Relaxed point defects in AlOs3Si2 (P-3m1)

Each is one defect in a periodic cell, named by the atoms that it adds and removes. Nearby atoms may have rearranged, and its site needn't be the most stable one. Unless it was free, the lattice is the bulk crystal's, which may come from another functional.

One Os vacancy (Al12Os35Si24), relaxed in r2SCAN:
71
Lattice="8.3385 0 -5.1101 -4.1692 7.2213 -5.1101 4.1692 7.2213 5.1101" pbc="T T T"
Os 4.163 7.316 -7.663
Os 6.175 10.779 -7.663
Os 0.018 7.252 -7.624
Si 4.164 4.809 -6.749
Si 2.118 8.444 -6.728
Si 6.221 8.444 -6.728
Os 2.13 6.023 -6.025
Os 6.193 6.02 -6.026
Al 2.089 3.617 -5.113
Al 6.257 3.615 -5.119
Al -0.004 7.225 -5.104
Al 8.338 7.216 -5.104
Al 4.172 7.366 -5.137
Al 2.208 10.757 -5.137
Al 6.127 10.763 -5.137
Os 6.23 1.193 -4.218
Os 4.182 4.823 -4.154
Os 8.341 4.841 -4.218
Os 0.002 4.851 -4.206
Os -2.063 8.409 -4.218
Os 2.049 8.397 -4.174
Os 6.296 8.408 -4.174
Os 8.324 12.042 -4.154
Os 4.163 12.08 -4.174
Si 4.165 2.406 -3.46
Si 8.338 2.407 -3.489
Si -2.082 6.015 -3.46
Si 2.089 6.003 -3.453
Si 6.263 6.017 -3.454
Si -0.005 9.621 -3.454
Si 4.169 9.628 -3.488
Si 8.349 9.64 -3.453
Si 6.25 13.247 -3.454
Os 2.048 3.59 -2.563
Os 6.339 3.568 -2.553
Os 4.177 7.272 -2.57
Os 2.125 10.8 -2.57
Os 6.206 10.813 -2.57
Os -0.035 7.222 -2.514
Os 8.356 7.19 -2.514
Si 2.094 1.211 -1.629
Si -0.011 4.818 -1.629
Si 4.167 4.822 -1.639
Si 8.338 4.776 -1.618
Si 2.079 8.435 -1.616
Si 6.248 8.415 -1.616
Si 10.425 8.413 -1.629
Si 0.008 12.034 -1.639
Si 4.181 12.036 -1.616
Os 0 2.407 -0.874
Os 4.201 2.458 -0.916
Os 2.109 6.009 -0.928
Os 6.236 5.976 -0.915
Os 10.451 5.964 -0.916
Os 4.169 9.628 -0.864
Os -0.028 9.665 -0.915
Os 8.334 9.654 -0.928
Os 2.065 13.223 -0.928
Al 2.087 3.606 -0.009
Al 4.173 7.214 -0.003
Al 8.344 7.223 0.006
Al 2.077 10.833 -0.003
Os 2.052 8.408 0.904
Os 6.285 8.405 0.904
Os 4.171 4.799 0.956
Si 4.169 9.628 1.635
Si 2.086 6.022 1.65
Si 6.238 6.021 1.657
Os 4.17 7.264 2.547
Os 2.121 10.81 2.547
Al 4.164 7.222 5.102

One Al vacancy (Al11Os36Si24), relaxed in r2SCAN:
71
Lattice="8.3385 0 -5.1101 -4.1692 7.2213 -5.1101 4.1692 7.2213 5.1101" pbc="T T T"
Os 4.169 7.221 -7.669
Si 4.169 4.819 -6.751
Si 2.09 8.423 -6.751
Si 6.25 8.422 -6.751
Os 2.073 6.014 -6.026
Os 6.263 6.01 -6.026
Os 4.172 9.64 -6.026
Al 2.085 3.611 -5.11
Al 6.261 3.604 -5.108
Al -0.009 7.218 -5.108
Al 4.169 7.221 -5.134
Al 6.256 10.841 -5.108
Os 6.263 1.201 -4.2
Os 0 4.809 -4.184
Os 4.174 4.812 -4.198
Os 8.343 4.817 -4.184
Os -2.091 8.419 -4.2
Os 2.081 8.422 -4.198
Os 6.253 8.43 -4.198
Os 4.165 12.039 -4.184
Os 8.336 12.045 -4.2
Si 4.21 2.389 -3.481
Si 8.341 2.366 -3.5
Si -2.121 6.036 -3.5
Si 2.086 6.014 -3.471
Si 6.256 6.02 -3.471
Si -0.036 9.602 -3.481
Si 4.166 9.629 -3.471
Si 8.334 9.673 -3.481
Si 6.288 13.261 -3.5
Os 4.169 0 -2.555
Os -2.085 3.611 -2.555
Os 2.098 3.604 -2.558
Os 6.267 3.619 -2.552
Os 0.001 7.206 -2.552
Os 4.169 7.221 -2.555
Os 8.338 7.236 -2.558
Os 2.072 10.824 -2.558
Os 6.24 10.839 -2.552
Si 2.05 1.181 -1.61
Si 0.005 4.769 -1.629
Si 4.173 4.814 -1.639
Si 8.375 4.841 -1.629
Si 2.082 8.422 -1.639
Si 6.253 8.428 -1.639
Si 10.459 8.406 -1.61
Si -0.002 12.076 -1.61
Si 4.128 12.054 -1.629
Os 0.002 2.398 -0.911
Os 4.174 2.404 -0.926
Os 2.085 6.013 -0.912
Os 6.258 6.021 -0.912
Os 10.43 6.024 -0.911
Os -0.005 9.626 -0.926
Os 4.165 9.63 -0.912
Os 8.339 9.634 -0.926
Os 2.076 13.242 -0.911
Al 2.083 3.601 -0.002
Al 6.254 3.611 0
Al 0 7.221 0
Al 4.169 7.221 0.024
Al 8.348 7.225 -0.002
Al 2.077 10.838 -0.002
Os 4.167 4.802 0.916
Os 2.076 8.433 0.916
Os 6.265 8.429 0.916
Si 2.089 6.021 1.641
Si 6.249 6.02 1.641
Si 4.17 9.623 1.641
Os 2.085 3.611 2.555
Os 4.169 7.221 2.559

One Si vacancy (Al12Os36Si23), relaxed in r2SCAN:
71
Lattice="8.3385 0 -5.1101 -4.1692 7.2213 -5.1101 4.1692 7.2213 5.1101" pbc="T T T"
Os 6.198 3.645 -7.662
Os 4.159 7.151 -7.65
Si 2.135 8.46 -6.797
Si 6.198 8.451 -6.797
Si 4.163 4.841 -6.746
Os 2.037 6.048 -6.006
Os 6.276 6.039 -6.017
Os 4.169 9.628 -5.999
Al 8.33 0.053 -5.083
Al 2.08 3.62 -5.112
Al 6.304 3.592 -5.083
Al -0.034 7.231 -5.089
Al 4.17 7.221 -5.109
Al 8.347 7.188 -5.089
Al 2.084 10.831 -5.109
Al 6.253 10.833 -5.109
Os 4.176 4.82 -4.253
Os 8.33 12.039 -4.253
Os 6.24 1.204 -4.185
Os -0.004 4.781 -4.181
Os 8.346 4.825 -4.185
Os -2.079 8.413 -4.185
Os 2.094 8.423 -4.175
Os 6.251 8.434 -4.175
Os 4.163 12.029 -4.175
Si 4.173 2.412 -3.475
Si -2.091 6.018 -3.475
Si 2.092 6.012 -3.475
Si 6.264 6.019 -3.477
Si -0.004 9.619 -3.477
Si 4.169 9.628 -3.515
Si 8.34 9.638 -3.475
Si 6.248 13.247 -3.477
Os 2.142 3.642 -2.552
Os 0.015 7.197 -2.552
Os 8.352 7.247 -2.552
Os 6.198 3.655 -2.54
Os 4.183 7.176 -2.55
Os 2.038 10.843 -2.55
Os -2.018 10.859 -2.54
Os 6.287 10.867 -2.55
Si 8.344 4.753 -1.687
Si 2.084 1.198 -1.623
Si 0.005 4.816 -1.623
Si 4.196 4.807 -1.636
Si 2.083 8.414 -1.64
Si 6.264 8.429 -1.64
Si 10.419 8.428 -1.623
Si -0.02 12.016 -1.636
Si 4.161 12.043 -1.64
Os 0 2.407 -0.988
Os 4.169 9.628 -0.96
Os 4.177 2.377 -0.907
Os 2.088 6.023 -0.904
Os 6.304 6.044 -0.896
Os 10.394 6.026 -0.907
Os -0.002 9.572 -0.896
Os 8.332 9.629 -0.904
Os 2.088 13.233 -0.904
Al 2.044 3.577 0.027
Al 4.18 7.22 -0.002
Al 8.363 7.246 0.021
Al 2.078 10.824 -0.002
Os 4.171 4.805 0.857
Os 2.115 8.438 0.93
Os 6.227 8.445 0.93
Si 2.087 6.012 1.635
Si 6.245 6.014 1.635
Si 4.169 9.628 1.659
Os 4.168 7.156 2.558
Os 8.31 7.22 2.558
